Relaxed structures: Pmn21 Cu2ZnSiS4(010) on Cmcm CaPtO3(010)

1 cell of Cu2ZnSiS4(010) on 2 of CaPtO3(010), with [001] along [100]; the film is strained by +3.0% and +1.0% in the plane and −1.5% along its normal. The learned potential PET-MAD placed the film on the substrate, for up to three pairs of terminations. DFT then relaxed up to 6 Å on each side of the interface, with the rest of the substrate held and the rest of the film rigid, and the same atoms of each slab alone.

The interface (20 Ca, 12 Cu, 60 O, 20 Pt, 24 S, 6 Si and 6 Zn atoms), relaxed in r2SCAN+rVV10:
148
Lattice="6.284 0 0 0 7.3569 0 0 0 56" pbc="T T F"
Ca 1.565 1.84 6.611
Ca 4.707 1.84 6.611
O 1.573 3.954 7.441
O 4.715 3.954 7.441
O 1.572 7.08 7.442
O 4.714 7.08 7.442
O 3.137 1.839 8
O 6.279 1.839 8
Pt 0.003 3.727 8.719
Pt 3.145 3.727 8.719
Pt 0.001 7.309 8.719
Pt 3.143 7.309 8.719
O 0 5.518 9.527
O 3.142 5.518 9.527
O 1.572 0.293 10.004
O 4.714 0.293 10.004
O 1.573 3.386 10.003
O 4.715 3.386 10.003
Ca 0 1.838 11.163
Ca 3.142 1.838 11.163
Ca 1.572 5.518 11.203
Ca 4.714 5.518 11.203
O 0 4.026 12.379
O 3.142 4.026 12.379
O 0 7.009 12.379
O 3.142 7.009 12.379
O 1.571 1.839 12.832
O 4.713 1.839 12.832
Pt 1.571 0 13.65
Pt 4.713 0 13.65
Pt 1.571 3.679 13.65
Pt 4.713 3.679 13.65
O 1.571 5.518 14.467
O 4.713 5.518 14.467
O 0 0.347 14.921
O 3.142 0.347 14.921
O 0 3.331 14.921
O 3.142 3.331 14.921
Ca 1.571 1.839 16.1
Ca 4.713 1.839 16.1
Ca 0 5.518 16.124
Ca 3.142 5.518 16.124
O 1.571 4.026 17.303
O 4.713 4.026 17.303
O 1.571 7.009 17.303
O 4.713 7.009 17.303
O 0 1.839 17.756
O 3.142 1.839 17.756
Pt 0 0 18.574
Pt 3.142 0 18.574
Pt 0 3.679 18.574
Pt 3.142 3.679 18.574
O 0 5.518 19.392
O 3.142 5.518 19.392
O 1.571 0.347 19.845
O 4.713 0.347 19.845
O 1.571 3.331 19.845
O 4.713 3.331 19.845
Ca 0 1.839 21.025
Ca 3.142 1.839 21.025
Ca 1.571 5.518 21.048
Ca 4.713 5.518 21.048
O 0 4.026 22.228
O 3.142 4.026 22.228
O 0 7.009 22.228
O 3.142 7.009 22.228
O 1.571 1.839 22.681
O 4.713 1.839 22.681
Pt 1.571 0 23.499
Pt 4.713 0 23.499
Pt 1.571 3.679 23.499
Pt 4.713 3.679 23.499
O 1.571 5.518 24.316
O 4.713 5.518 24.316
O 0 0.347 24.77
O 3.142 0.347 24.77
O 0 3.331 24.77
O 3.142 3.331 24.77
Ca 1.574 1.839 25.93
Ca 4.712 1.839 25.933
Ca 3.143 5.518 25.98
Ca 6.283 5.518 25.979
O 1.578 3.98 27.133
O 4.706 3.982 27.133
O 1.578 7.055 27.133
O 4.706 7.053 27.133
O 0.002 1.839 27.595
O 3.143 1.839 27.606
Pt 0.001 0.047 28.404
Pt 3.14 0.047 28.415
Pt 0.001 3.631 28.404
Pt 3.14 3.631 28.415
O 3.127 5.517 29.124
O 6.283 5.518 29.122
O 1.556 0.292 29.677
O 4.73 0.296 29.681
O 1.556 3.386 29.677
O 4.73 3.381 29.682
Ca 1.561 5.517 30.534
Ca 4.695 5.517 30.511
S 3.232 3.817 32.588
S 3.232 7.212 32.59
Cu 5.392 3.686 33.052
Cu 5.392 7.342 33.056
S 0.344 5.514 33.48
Zn 2.501 1.837 33.633
S 0.126 1.836 33.73
Si 2.57 5.514 33.73
S 3.226 5.514 35.747
Zn 5.589 5.515 35.655
S 3.465 1.836 35.79
Si 5.635 1.836 35.752
Cu 2.404 0.044 36.767
S 0.12 0.088 36.774
S 0.12 3.583 36.774
Cu 2.403 3.627 36.766
Cu 5.562 0.004 38.931
Cu 5.567 3.667 38.931
S 3.271 3.77 38.898
S 3.271 7.258 38.899
S 0.342 5.515 39.831
Si 2.505 5.514 39.917
S 0.101 1.835 40.046
Zn 2.476 1.836 40.033
S 3.244 5.515 41.925
Zn 5.619 5.514 41.939
S 3.485 1.836 42.138
Si 5.647 1.836 42.054
Cu 2.422 3.681 43.038
Cu 2.424 7.349 43.039
S 0.13 0.093 43.073
S 0.13 3.578 43.073
Cu 5.564 0.011 45.221
Cu 5.564 3.667 45.218
S 3.27 3.766 45.184
S 3.271 7.268 45.186
S 0.339 5.515 46.099
Si 2.495 5.516 46.185
S 0.092 1.839 46.328
Zn 2.468 1.837 46.342
S 3.27 5.514 48.188
Zn 5.687 5.519 48.252
Si 5.676 1.839 48.372
S 3.494 1.836 48.485
Cu 2.2 0.034 48.772
Cu 2.2 3.635 48.775
S 0.09 0.102 49.409
S 0.089 3.577 49.406

The strained slab of Pmn21 Cu2ZnSiS4(010) alone (12 Cu, 24 S, 6 Si and 6 Zn atoms), relaxed in r2SCAN+rVV10:
48
Lattice="6.284 0 0 0 7.3569 0 0 0 30.24" pbc="T T F"
S 3.252 3.773 6.694
S 3.251 7.254 6.694
Cu 5.376 3.712 7.302
Cu 5.375 7.314 7.301
S 0.367 5.513 7.623
Si 2.561 5.514 7.736
S 0.148 1.834 7.903
Zn 2.563 1.835 7.85
S 3.242 5.514 9.78
Zn 5.617 5.513 9.759
Si 5.657 1.835 9.915
S 3.497 1.835 9.999
S 0.14 0.083 10.92
S 0.14 3.586 10.92
Cu 2.432 3.678 10.885
Cu 2.432 7.348 10.887
S 3.287 3.768 13.032
S 3.286 7.256 13.034
Cu 5.578 0.002 13.065
Cu 5.582 3.665 13.066
S 0.358 5.512 13.966
Si 2.52 5.512 14.051
S 0.116 1.833 14.181
Zn 2.491 1.834 14.167
S 3.259 5.512 16.059
Zn 5.634 5.512 16.073
Si 5.662 1.833 16.189
S 3.501 1.834 16.273
S 0.145 0.091 17.207
S 0.146 3.576 17.207
Cu 2.438 3.679 17.172
Cu 2.439 7.346 17.173
S 3.285 3.764 19.318
S 3.286 7.265 19.32
Cu 5.579 0.008 19.355
Cu 5.58 3.664 19.353
S 0.354 5.513 20.234
Si 2.511 5.514 20.319
S 0.108 1.837 20.463
Zn 2.484 1.835 20.476
S 3.286 5.512 22.323
Zn 5.702 5.517 22.387
Si 5.692 1.836 22.506
S 3.51 1.833 22.62
Cu 2.216 0.032 22.906
Cu 2.216 3.633 22.909
S 0.105 0.1 23.543
S 0.104 3.574 23.541

The interface (20 Ca, 12 Cu, 60 O, 20 Pt, 24 S, 6 Si and 6 Zn atoms), relaxed in r2SCAN+rVV10:
148
Lattice="6.284 0 0 0 7.3569 0 0 0 56" pbc="T T F"
Ca 0.004 5.521 6.706
Ca 3.146 5.521 6.706
O 1.571 4.031 7.333
O 4.713 4.031 7.333
O 1.572 7.006 7.33
O 4.714 7.006 7.33
O 3.133 1.842 7.761
O 6.275 1.842 7.761
Pt 0.001 0.095 8.6
Pt 3.143 0.095 8.6
Pt 0.001 3.587 8.602
Pt 3.143 3.587 8.602
O 0.001 5.519 9.352
O 3.143 5.519 9.352
O 1.571 0.392 9.853
O 4.713 0.392 9.853
O 1.571 3.287 9.853
O 4.713 3.287 9.853
Ca 1.573 5.517 11.02
Ca 4.715 5.517 11.02
Ca 0 1.839 11.095
Ca 3.142 1.839 11.095
O 0 4.026 12.247
O 3.142 4.026 12.247
O 0 7.009 12.247
O 3.142 7.009 12.247
O 1.571 1.839 12.7
O 4.713 1.839 12.7
Pt 1.571 0 13.518
Pt 4.713 0 13.518
Pt 1.571 3.679 13.518
Pt 4.713 3.679 13.518
O 1.571 5.518 14.336
O 4.713 5.518 14.336
O 0 0.347 14.789
O 3.142 0.347 14.789
O 0 3.331 14.789
O 3.142 3.331 14.789
Ca 1.571 1.839 15.969
Ca 4.713 1.839 15.969
Ca 0 5.518 15.992
Ca 3.142 5.518 15.992
O 1.571 4.026 17.172
O 4.713 4.026 17.172
O 1.571 7.009 17.172
O 4.713 7.009 17.172
O 0 1.839 17.625
O 3.142 1.839 17.625
Pt 0 0 18.443
Pt 3.142 0 18.443
Pt 0 3.679 18.443
Pt 3.142 3.679 18.443
O 0 5.518 19.26
O 3.142 5.518 19.26
O 1.571 0.347 19.713
O 4.713 0.347 19.713
O 1.571 3.331 19.713
O 4.713 3.331 19.713
Ca 0 1.839 20.893
Ca 3.142 1.839 20.893
Ca 1.571 5.518 20.916
Ca 4.713 5.518 20.916
O 0 4.026 22.096
O 3.142 4.026 22.096
O 0 7.009 22.096
O 3.142 7.009 22.096
O 1.571 1.839 22.549
O 4.713 1.839 22.549
Pt 1.571 0 23.367
Pt 4.713 0 23.367
Pt 1.571 3.679 23.367
Pt 4.713 3.679 23.367
O 1.571 5.518 24.185
O 4.713 5.518 24.185
O 0 0.347 24.638
O 3.142 0.347 24.638
O 0 3.331 24.638
O 3.142 3.331 24.638
Ca 0 5.518 25.805
Ca 3.145 5.518 25.802
Ca 1.578 1.839 25.876
Ca 4.716 1.839 25.875
O 1.583 4.077 27.02
O 4.715 4.084 27.022
O 1.583 6.958 27.02
O 4.715 6.951 27.022
O 0.004 1.839 27.506
O 3.152 1.839 27.518
Pt 0.008 3.773 28.275
Pt 3.149 3.782 28.283
Pt 0.008 7.262 28.275
Pt 3.148 7.254 28.283
O 0.019 5.518 29.143
O 3.133 5.518 29.157
O 1.565 0.35 29.524
O 4.737 0.347 29.546
O 1.565 3.329 29.524
O 4.737 3.332 29.547
Ca 0.025 1.839 30.229
Ca 3.155 1.839 30.171
S 2.869 0.123 32.528
S 2.868 3.56 32.527
Cu 5.032 0.028 32.929
Cu 5.032 3.656 32.927
S 6.269 1.842 33.373
Si 2.196 1.842 33.611
Zn 2.118 5.519 33.584
S 6.034 5.52 33.624
Zn 5.211 1.842 35.544
S 2.849 1.842 35.634
Si 5.267 5.52 35.65
S 3.1 5.52 35.718
Cu 2.034 3.718 36.668
S 6.035 3.771 36.667
Cu 2.034 7.322 36.666
S 6.035 7.269 36.667
S 2.906 0.098 38.795
S 2.906 3.586 38.797
Cu 5.197 3.689 38.829
Cu 5.202 7.351 38.829
S 6.261 1.842 39.729
Si 2.139 1.841 39.815
Zn 2.111 5.52 39.931
S 6.02 5.519 39.944
S 2.878 1.842 41.823
Zn 5.253 1.841 41.837
S 3.12 5.52 42.036
Si 5.281 5.52 41.952
Cu 2.057 0.008 42.936
Cu 2.059 3.676 42.937
S 6.048 3.777 42.971
S 6.049 7.263 42.971
S 2.904 0.093 45.082
S 2.905 3.595 45.084
Cu 5.198 3.695 45.119
Cu 5.199 7.351 45.117
S 6.257 1.843 45.997
Si 2.13 1.843 46.083
Zn 2.103 5.521 46.24
S 6.011 5.524 46.226
S 2.905 1.841 48.086
Zn 5.322 1.847 48.151
Si 5.311 5.523 48.27
S 3.129 5.52 48.383
Cu 1.835 3.718 48.67
Cu 1.835 7.319 48.672
S 6.009 3.786 49.307
S 6.007 7.261 49.304

The interface (20 Ca, 12 Cu, 60 O, 20 Pt, 24 S, 6 Si and 6 Zn atoms), relaxed in r2SCAN+rVV10:
148
Lattice="6.284 0 0 0 7.3569 0 0 0 60.48" pbc="T T F"
O 0.002 3.959 7.914
O 3.143 3.959 7.914
Pt 1.571 3.803 9.063
Pt 4.713 3.803 9.063
O 1.573 5.507 10.016
O 4.715 5.507 10.016
O 0.001 3.208 10.339
O 3.143 3.208 10.339
Ca 0.002 5.407 11.547
Ca 3.144 5.407 11.547
Ca 1.569 2.01 11.579
Ca 4.711 2.01 11.579
O 1.572 7.066 12.659
O 4.714 7.066 12.659
O 1.573 4.036 12.771
O 4.715 4.036 12.771
O 3.139 1.845 13.178
O 6.281 1.845 13.178
Pt 0 0.005 13.973
Pt 3.142 0.005 13.973
Pt 0.001 3.682 14.019
Pt 3.143 3.682 14.019
O 0 5.518 14.807
O 3.142 5.518 14.807
O 1.571 0.347 15.26
O 4.713 0.347 15.26
O 1.571 3.331 15.26
O 4.713 3.331 15.26
Ca 0 1.839 16.439
Ca 3.142 1.839 16.439
Ca 1.571 5.518 16.463
Ca 4.713 5.518 16.463
O 0 4.026 17.642
O 3.142 4.026 17.642
O 0 7.009 17.642
O 3.142 7.009 17.642
O 1.571 1.839 18.095
O 4.713 1.839 18.095
Pt 1.571 0 18.913
Pt 4.713 0 18.913
Pt 1.571 3.679 18.913
Pt 4.713 3.679 18.913
O 1.571 5.518 19.731
O 4.713 5.518 19.731
O 0 0.347 20.184
O 3.142 0.347 20.184
O 0 3.331 20.184
O 3.142 3.331 20.184
Ca 1.571 1.839 21.364
Ca 4.713 1.839 21.364
Ca 0 5.518 21.387
Ca 3.142 5.518 21.387
O 1.571 4.026 22.567
O 4.713 4.026 22.567
O 1.571 7.009 22.567
O 4.713 7.009 22.567
O 0 1.839 23.02
O 3.142 1.839 23.02
Pt 0 0 23.838
Pt 3.142 0 23.838
Pt 0 3.679 23.838
Pt 3.142 3.679 23.838
O 0 5.518 24.655
O 3.142 5.518 24.655
O 1.571 0.347 25.108
O 4.713 0.347 25.108
O 1.571 3.331 25.108
O 4.713 3.331 25.108
Ca 0 1.839 26.288
Ca 3.142 1.839 26.288
Ca 1.571 5.518 26.312
Ca 4.713 5.518 26.312
O 0 4.026 27.491
O 3.142 4.026 27.491
O 0 7.009 27.491
O 3.142 7.009 27.491
O 1.571 1.839 27.944
O 4.713 1.839 27.944
Pt 1.572 7.348 28.737
Pt 4.714 7.348 28.736
Pt 1.572 3.692 28.774
Pt 4.713 3.693 28.774
O 1.571 5.522 29.589
O 4.713 5.522 29.589
O 0.003 0.328 29.985
O 3.145 0.331 29.975
O 0.002 3.388 30.067
O 3.143 3.386 30.07
Ca 4.736 1.754 31.143
Ca 1.596 1.752 31.169
Ca 3.143 5.681 31.237
Ca 6.282 5.657 31.236
O 1.573 6.825 32.479
O 4.704 6.756 32.512
O 3.186 1.76 32.583
O 0.016 1.939 32.613
Pt 0.001 0.229 33.616
Pt 3.119 0.169 33.718
O 1.53 0.952 34.643
O 4.761 0.801 34.725
S 3.046 3.055 35.737
S 3.13 6.355 35.885
Cu 5.434 6.685 35.936
Cu 5.192 2.897 36.252
S 0.07 4.784 36.621
Zn 2.223 1.083 36.703
Si 2.261 4.649 36.82
S 6.207 1.137 37.171
Zn 5.3 4.76 38.808
S 2.912 4.771 38.859
S 3.166 1.084 38.99
Si 5.317 1.095 39.085
Cu 2.121 2.897 39.962
S 6.092 2.871 40.044
Cu 2.112 6.634 39.965
S 6.088 6.669 40.027
S 2.941 3.029 42.127
S 2.941 6.518 42.129
Cu 5.236 2.926 42.161
Cu 5.232 6.62 42.16
S 0.012 4.774 43.061
Si 2.174 4.773 43.146
Zn 2.145 1.095 43.262
S 6.054 1.094 43.276
S 2.913 4.774 45.154
Zn 5.288 4.773 45.168
Si 5.316 1.095 45.284
S 3.155 1.095 45.368
S 6.084 2.837 46.302
Cu 2.092 2.94 46.267
Cu 2.094 6.608 46.268
S 6.083 6.709 46.302
Cu 5.234 2.926 48.448
S 2.939 3.025 48.413
S 2.94 6.527 48.415
Cu 5.233 6.627 48.45
S 0.008 4.774 49.329
Si 2.165 4.775 49.414
Zn 2.138 1.096 49.571
S 6.046 1.099 49.557
S 2.94 4.773 51.418
Zn 5.357 4.779 51.482
Si 5.346 1.098 51.601
S 3.164 1.095 51.714
Cu 1.87 2.894 52.004
Cu 1.87 6.65 52.001
S 6.042 2.836 52.636
S 6.044 6.718 52.638
